Relaxed surfaces of BaMg9Rh2 (I41/amd)

Miller indices refer to the conventional cell with roughly a = 11.7 Å, c = 7.8 Å. A slab's termination, or an adsorbate's site, needn't be the most stable one. Unless it was free, the lattice is the bulk crystal's, which may come from another functional.

A (101) slab with Ba6Mg6Rh2 beyond the crystal's formula (Ba14Mg78Rh18), relaxed in r2SCAN:
110
Lattice="9.1551 0 0 -3.3136 18.0079 0 0 0 30.3952" pbc="T T F"
Ba 4.718 1.83 7.119
Ba 6.037 6.552 7.983
Ba 4.369 15.406 7.964
Mg 0.664 8.403 8.172
Mg 3.108 11.364 8.193
Mg -1.177 17.285 8.216
Rh 1.382 17.855 8.972
Rh 3.069 8.897 9.099
Mg 7.22 0.853 9.239
Mg 2.517 6.298 9.158
Mg 5.497 9.934 9.227
Mg 0.836 15.29 9.157
Ba 1.424 2.586 9.604
Ba -0.247 11.639 9.575
Mg 7.08 3.655 10.276
Mg -0.212 5.885 10.332
Mg 5.408 12.67 10.369
Mg -1.877 14.88 10.351
Mg 4.34 4.733 10.758
Mg 7.391 8.401 10.804
Mg 2.665 13.74 10.795
Mg 5.733 17.353 10.833
Mg 4.918 1.645 10.917
Mg 4.441 7.743 11.128
Mg 1.422 8.356 11.084
Mg 3.266 10.602 11.104
Mg 2.767 16.752 11.109
Mg -0.236 17.373 11.071
Rh 6.62 5.936 11.828
Rh 7.547 1.445 11.923
Rh 2.03 5.819 11.916
Rh 5.894 10.461 11.936
Rh 0.377 14.822 11.92
Rh 4.949 14.924 11.887
Mg -0.175 3.943 12.713
Mg -1.829 12.957 12.744
Mg 2.809 3.353 12.941
Mg 0.951 1.135 12.971
Mg 5.993 3.473 13.014
Mg -0.698 10.139 12.968
Mg 1.146 12.36 12.963
Mg -0.257 6.971 13.064
Mg 4.326 12.493 13.085
Mg -1.9 15.987 13.072
Mg 4.357 5.898 13.496
Mg 6.22 8.149 13.522
Mg 2.678 14.93 13.508
Mg 4.553 17.164 13.53
Ba 4.395 0.179 14.409
Ba 2.741 9.143 14.443
Mg 1.647 5.453 14.65
Mg 7.822 1.908 14.672
Mg 6.172 10.898 14.666
Mg -0.011 14.471 14.667
Rh 1.264 2.759 15.198
Rh -0.393 11.763 15.198
Mg 0.881 0.066 15.746
Mg 3.861 3.611 15.723
Mg -0.775 9.055 15.728
Mg 2.198 12.629 15.729
Ba 7.288 5.34 15.986
Ba 5.629 14.384 15.952
Mg 3.816 6.362 16.865
Mg 5.692 8.597 16.887
Mg 2.149 15.378 16.874
Mg 4.012 17.629 16.899
Mg 1.114 7.54 17.323
Mg 4.044 11.034 17.31
Mg -0.529 16.556 17.331
Mg 5.69 2.046 17.381
Mg 1.577 4.384 17.424
Mg -1.931 11.167 17.432
Mg -0.088 13.388 17.428
Mg -0.281 2.166 17.454
Mg 2.703 1.576 17.682
Mg 1.044 10.57 17.651
Rh 4.136 4.074 18.472
Rh 3.42 8.603 18.508
Rh -1.163 8.705 18.475
Rh 2.475 13.066 18.459
Rh -2.815 17.707 18.48
Rh 1.75 17.591 18.568
Mg -0.55 6.154 19.324
Mg 5.603 6.774 19.286
Mg 5.103 12.925 19.291
Mg -2.208 15.171 19.311
Mg 3.929 15.784 19.267
Mg 6.765 3.874 19.478
Mg 7.343 0.786 19.637
Mg 2.636 6.174 19.562
Mg 5.704 9.787 19.601
Mg 0.978 15.126 19.591
Mg 1.091 8.647 20.044
Mg 2.961 10.857 20.026
Mg 4.603 1.864 20.119
Mg -0.573 17.641 20.063
Ba 1.104 2.933 20.791
Ba -0.538 11.888 20.82
Mg 4.463 4.666 21.157
Mg 7.534 8.237 21.238
Mg 2.873 13.593 21.168
Mg 5.852 17.229 21.237
Rh 5.3 14.63 21.296
Rh 6.988 5.672 21.423
Mg 0.391 6.242 22.18
Mg 5.262 12.163 22.203
Mg -1.449 15.123 22.223
Ba 4 8.121 22.432
Ba 2.333 16.975 22.412
Ba 6.965 3.689 23.276

A (101) slab with Ba5Mg7 beyond the crystal's formula (Ba12Mg70Rh14), relaxed in r2SCAN:
96
Lattice="9.1551 0 0 -3.3136 18.0079 0 0 0 30.3952" pbc="T T F"
Ba 6.225 6.242 8.104
Ba 4.562 15.345 8.229
Mg 7.206 0.998 9.263
Mg 2.489 6.382 9.268
Mg 5.379 9.897 9.261
Ba 1.525 2.609 9.442
Ba -0.265 11.482 9.463
Mg -0.171 5.863 10.441
Mg 5.413 12.654 10.372
Mg -1.701 14.78 10.37
Mg 7.129 3.655 10.462
Mg 7.278 8.341 10.841
Mg 2.494 13.89 10.793
Mg -0.187 17.238 10.822
Mg 5.77 17.39 10.788
Mg 4.369 4.814 10.851
Mg 4.868 1.706 11.02
Mg 1.265 8.441 11.036
Mg 3.142 10.764 11
Mg 2.796 16.843 11.247
Mg 4.353 7.796 11.277
Rh 4.891 14.976 11.78
Rh 5.755 10.419 11.949
Rh 7.477 1.398 11.974
Rh 6.63 5.923 11.983
Rh 2.086 5.976 11.986
Rh 0.367 14.9 12.077
Mg -0.186 3.983 12.816
Mg -1.843 12.956 12.768
Mg 0.941 1.184 12.904
Mg 2.77 3.43 12.917
Mg -0.773 10.163 12.917
Mg 1.102 12.378 12.927
Mg -1.903 16.002 13.039
Mg 5.973 3.475 13.128
Mg -0.256 7.009 13.125
Mg 4.306 12.529 13.056
Mg 4.6 17.154 13.542
Mg 4.372 5.921 13.603
Mg 6.212 8.167 13.585
Mg 2.698 14.929 13.563
Ba 4.358 0.158 14.306
Ba 2.715 9.186 14.333
Mg 7.841 1.905 14.693
Mg 1.633 5.477 14.716
Mg 6.142 10.933 14.691
Mg -0.04 14.455 14.703
Rh 1.264 2.759 15.198
Rh -0.393 11.763 15.198
Mg 0.895 0.042 15.68
Mg 3.842 3.614 15.702
Mg -0.745 9.072 15.693
Mg 2.227 12.594 15.704
Ba 7.325 5.361 16.089
Ba 5.654 14.341 16.062
Mg 5.672 8.598 16.832
Mg 2.157 15.359 16.81
Mg 3.998 17.606 16.792
Mg 3.769 6.373 16.853
Mg 5.71 2.044 17.267
Mg 4.063 10.998 17.339
Mg -0.53 16.518 17.27
Mg 1.118 7.525 17.356
Mg -0.242 2.089 17.478
Mg 1.587 4.335 17.491
Mg -1.888 11.149 17.469
Mg -0.012 13.364 17.478
Mg 2.714 1.536 17.579
Mg 1.057 10.571 17.628
Rh -1.153 8.627 18.318
Rh 4.206 4.121 18.421
Rh 2.615 13.108 18.447
Rh -2.872 17.55 18.409
Rh 1.74 17.604 18.412
Rh 3.479 8.551 18.615
Mg 5.574 6.684 19.148
Mg 4.016 15.731 19.118
Mg 6.815 3.813 19.376
Mg 5.227 12.763 19.395
Mg -2.051 15.085 19.359
Mg 7.314 0.705 19.545
Mg 2.599 6.137 19.607
Mg -0.599 6.289 19.573
Mg 5.876 9.637 19.602
Mg 1.092 15.186 19.554
Mg 4.555 1.864 19.933
Mg 0.916 8.747 20.025
Mg 2.957 10.873 20.023
Mg -0.615 17.663 19.954
Ba -0.521 12.045 20.932
Ba 1.003 2.91 20.953
Mg 4.477 4.521 21.132
Mg 2.991 13.63 21.134
Mg 5.88 17.145 21.127
Ba 3.807 8.182 22.166
Ba 2.145 17.285 22.291

A (101) slab with Ba4Mg4 beyond the crystal's formula (Ba12Mg76Rh16), relaxed in r2SCAN:
104
Lattice="9.1551 0 0 -3.3136 18.0079 0 0 0 30.3952" pbc="T T F"
Ba 6.021 6.496 8.029
Ba 4.536 15.224 8.018
Mg 0.647 8.37 8.189
Mg 3.145 11.379 8.192
Rh 3.062 8.906 9.108
Mg 7.061 0.886 9.241
Mg 2.512 6.325 9.245
Mg 5.509 9.923 9.227
Mg 0.813 15.344 9.221
Ba 1.465 2.57 9.474
Ba -0.227 11.642 9.542
Mg -0.209 5.862 10.343
Mg 7.075 3.65 10.366
Mg 5.45 12.641 10.394
Mg -1.866 14.88 10.412
Mg 4.346 4.77 10.84
Mg 7.399 8.393 10.815
Mg 2.688 13.76 10.779
Mg 5.643 17.355 10.8
Mg -0.369 17.415 11.021
Mg 4.86 1.69 11.055
Mg 1.413 8.379 11.098
Mg 3.256 10.629 11.087
Mg 4.443 7.785 11.165
Mg 2.722 16.745 11.196
Rh 7.46 1.423 11.923
Rh 6.631 5.942 11.884
Rh 0.41 14.904 11.916
Rh 4.938 14.92 11.903
Rh 2.026 5.845 11.968
Rh 5.885 10.438 11.961
Mg -0.174 3.964 12.737
Mg -1.833 12.956 12.776
Mg 0.91 1.152 12.913
Mg 2.776 3.372 12.933
Mg 1.141 12.384 12.941
Mg -0.697 10.152 12.959
Mg 5.992 3.507 13.092
Mg -0.244 6.98 13.084
Mg 4.326 12.482 13.086
Mg -1.929 15.996 13.086
Mg 4.35 5.923 13.543
Mg 6.238 8.147 13.546
Mg 2.693 14.911 13.541
Mg 4.546 17.171 13.534
Ba 4.372 0.168 14.352
Ba 2.745 9.158 14.428
Mg 7.829 1.917 14.682
Mg 1.637 5.449 14.692
Mg 6.181 10.896 14.678
Mg -0.023 14.475 14.669
Rh 1.264 2.759 15.198
Rh -0.393 11.763 15.198
Mg 0.891 0.07 15.703
Mg 3.854 3.602 15.713
Mg -0.763 9.052 15.727
Mg 2.189 12.63 15.717
Ba 7.311 5.351 16.043
Ba 5.624 14.369 15.967
Mg 2.132 15.38 16.849
Mg 3.824 6.356 16.862
Mg 5.677 8.616 16.854
Mg 4.02 17.604 16.852
Mg 5.691 2.012 17.303
Mg 1.143 7.531 17.309
Mg 4.044 11.044 17.309
Mg -0.542 16.547 17.311
Mg -0.089 13.375 17.436
Mg -0.248 2.147 17.462
Mg 1.618 4.367 17.482
Mg -1.927 11.142 17.454
Mg 1.048 10.571 17.619
Mg 2.701 1.555 17.658
Rh 2.485 13.089 18.434
Rh -2.812 17.681 18.428
Rh 4.223 4.096 18.472
Rh -1.195 8.623 18.479
Rh 3.432 8.607 18.492
Rh 1.739 17.585 18.512
Mg 5.648 6.782 19.199
Mg 3.926 15.742 19.23
Mg 6.823 3.829 19.34
Mg 5.113 12.898 19.308
Mg -2.198 15.148 19.297
Mg -0.417 6.112 19.374
Mg 7.337 0.749 19.555
Mg 2.726 6.172 19.595
Mg 5.681 9.767 19.616
Mg 0.971 15.134 19.58
Mg 4.608 1.869 20.029
Mg 1.08 8.647 19.983
Mg 2.92 10.886 20.001
Mg -0.577 17.665 20.052
Ba 1.063 2.949 20.921
Ba -0.559 11.885 20.854
Mg 4.622 4.633 21.154
Mg 7.557 8.183 21.175
Mg 2.861 13.603 21.168
Mg 5.857 17.202 21.15
Rh 5.308 14.621 21.287
Mg 5.224 12.147 22.203
Mg -1.432 15.157 22.206
Ba 3.833 8.303 22.377
Ba 2.348 17.031 22.366

A (101) slab with Ba5Mg15 beyond the crystal's formula (Ba12Mg78Rh14), relaxed in r2SCAN:
104
Lattice="9.1551 0 0 -3.3136 18.0079 0 0 0 33.6385" pbc="T T F"
Ba 6.382 6.423 9.631
Ba 4.287 15.23 9.623
Mg 5.121 3.016 9.858
Mg -1.676 17.021 9.886
Mg 4.548 0.013 9.966
Mg 7.306 0.968 10.733
Mg 0.694 15.208 10.825
Mg 2.577 6.325 10.852
Mg 5.41 9.891 10.903
Ba 1.564 2.586 11.063
Ba -0.229 11.538 11.078
Mg 7.21 3.642 12.029
Mg -1.938 14.819 12.028
Mg -0.109 5.873 12.078
Mg 5.379 12.615 12.058
Mg 4.462 4.8 12.413
Mg 5.652 17.341 12.429
Mg 7.338 8.349 12.467
Mg 2.629 13.779 12.454
Mg 1.319 8.41 12.611
Mg 4.945 1.651 12.653
Mg 3.174 10.707 12.676
Mg -0.323 17.384 12.691
Mg 2.722 16.777 12.778
Mg 4.413 7.769 12.875
Rh 4.901 14.923 13.54
Rh 7.502 1.396 13.558
Rh 2.155 5.935 13.552
Rh 6.693 5.915 13.581
Rh 5.785 10.393 13.594
Rh 0.348 14.884 13.591
Mg -0.162 3.97 14.429
Mg -1.858 12.956 14.394
Mg 0.921 1.166 14.53
Mg 2.808 3.391 14.526
Mg -0.735 10.156 14.55
Mg 1.091 12.392 14.551
Mg 6.009 3.47 14.706
Mg -0.198 7.011 14.742
Mg -1.953 15.981 14.717
Mg 4.3 12.496 14.75
Mg 4.404 5.892 15.188
Mg 6.254 8.14 15.203
Mg 2.656 14.929 15.169
Mg 4.533 17.162 15.163
Ba 4.357 0.17 15.999
Ba 2.745 9.167 15.97
Mg 7.831 1.895 16.306
Mg 1.675 5.46 16.312
Mg 6.18 10.91 16.315
Mg -0.053 14.459 16.309
Rh 1.264 2.759 16.819
Rh -0.393 11.763 16.819
Mg 0.853 0.059 17.326
Mg 3.852 3.624 17.333
Mg -0.732 9.068 17.33
Mg 2.19 12.617 17.323
Ba 7.326 5.349 17.639
Ba 5.624 14.36 17.669
Mg 2.115 15.387 18.436
Mg 3.837 6.365 18.475
Mg 5.713 8.597 18.469
Mg 3.965 17.635 18.45
Mg 5.674 2.049 18.933
Mg 1.167 7.546 18.922
Mg 4.07 11.031 18.888
Mg -0.588 16.515 18.897
Mg -0.28 2.128 19.112
Mg 1.607 4.353 19.109
Mg -1.877 11.135 19.087
Mg -0.051 13.371 19.089
Mg 2.69 1.549 19.209
Mg 1.072 10.571 19.245
Rh -1.133 8.643 20.048
Rh 2.584 13.134 20.045
Rh 4.181 4.123 20.081
Rh 3.468 8.604 20.098
Rh -2.941 17.591 20.087
Rh 1.677 17.612 20.058
Mg 3.956 15.758 20.763
Mg -0.463 6.142 20.947
Mg 5.648 6.749 20.86
Mg 6.738 3.868 20.986
Mg 5.196 12.82 20.963
Mg -2.104 15.117 21.027
Mg 7.221 0.719 21.225
Mg 2.717 6.186 21.21
Mg 5.74 9.748 21.184
Mg 1.032 15.178 21.171
Mg 4.473 1.877 21.609
Mg 1.153 8.708 21.61
Mg 2.99 10.912 21.581
Mg -0.676 17.654 21.561
Ba 0.964 2.933 22.575
Ba -0.557 11.989 22.561
Mg 2.959 13.636 22.736
Mg -1.479 8.319 22.814
Mg 5.792 17.202 22.787
Mg 4.377 4.551 22.906
Mg 7.135 5.506 23.672
Mg 6.562 2.503 23.78
Mg 0.891 6.506 23.752
Ba 4.083 8.297 24.016
Ba 1.988 17.103 24.008

A (101) slab with Ba3Mg7Rh beyond the crystal's formula (Ba6Mg34Rh7), relaxed in r2SCAN:
47
Lattice="9.1551 0 0 1.6568 9.0039 0 0 0 30.3952" pbc="T T F"
Ba 4.125 7.159 8.232
Mg 3.399 3.51 9.266
Ba 6.861 1.99 9.482
Mg 3.331 0.806 10.403
Mg 7.032 7.705 10.377
Mg 5.302 5.119 10.797
Mg 8.517 5.245 10.837
Mg 2.084 8.62 10.82
Mg 1.086 2.76 11.006
Mg 2.331 5.671 11.265
Rh 4.457 7.517 11.823
Rh 3.721 3.062 11.95
Rh 9.107 7.576 12.088
Mg 5.237 0.544 12.779
Mg 8.182 1.098 12.942
Mg 6.335 3.331 12.922
Mg 6.81 6.501 13.047
Mg 2.222 0.978 13.071
Mg 4.152 5.328 13.548
Mg 2.278 7.566 13.597
Ba 9.763 4.334 14.306
Mg 4.059 2.577 14.683
Mg 8.685 8.031 14.713
Rh 6.67 1.742 15.198
Mg 9.281 0.908 15.712
Mg 6.312 4.458 15.682
Ba 5.233 8.155 16.089
Mg 3.563 4.923 16.798
Mg 1.689 7.161 16.847
Mg 1.963 2.507 17.324
Mg 8.186 5.988 17.348
Mg 7.005 0.154 17.473
Mg 5.158 2.387 17.453
Mg 8.103 2.941 17.617
Rh 5.89 4.913 18.307
Rh 0.463 0.423 18.445
Rh 1.384 4.972 18.572
Mg 3.511 6.818 19.13
Mg 3.099 0.725 19.389
Mg 3.757 3.869 19.575
Mg 6.48 7.244 19.559
Mg 9.695 7.37 19.598
Mg 0.854 2.679 19.992
Mg 7.965 4.784 20.018
Ba 6.479 1.495 20.913
Mg 2.442 8.978 21.13
Ba 1.716 5.33 22.163
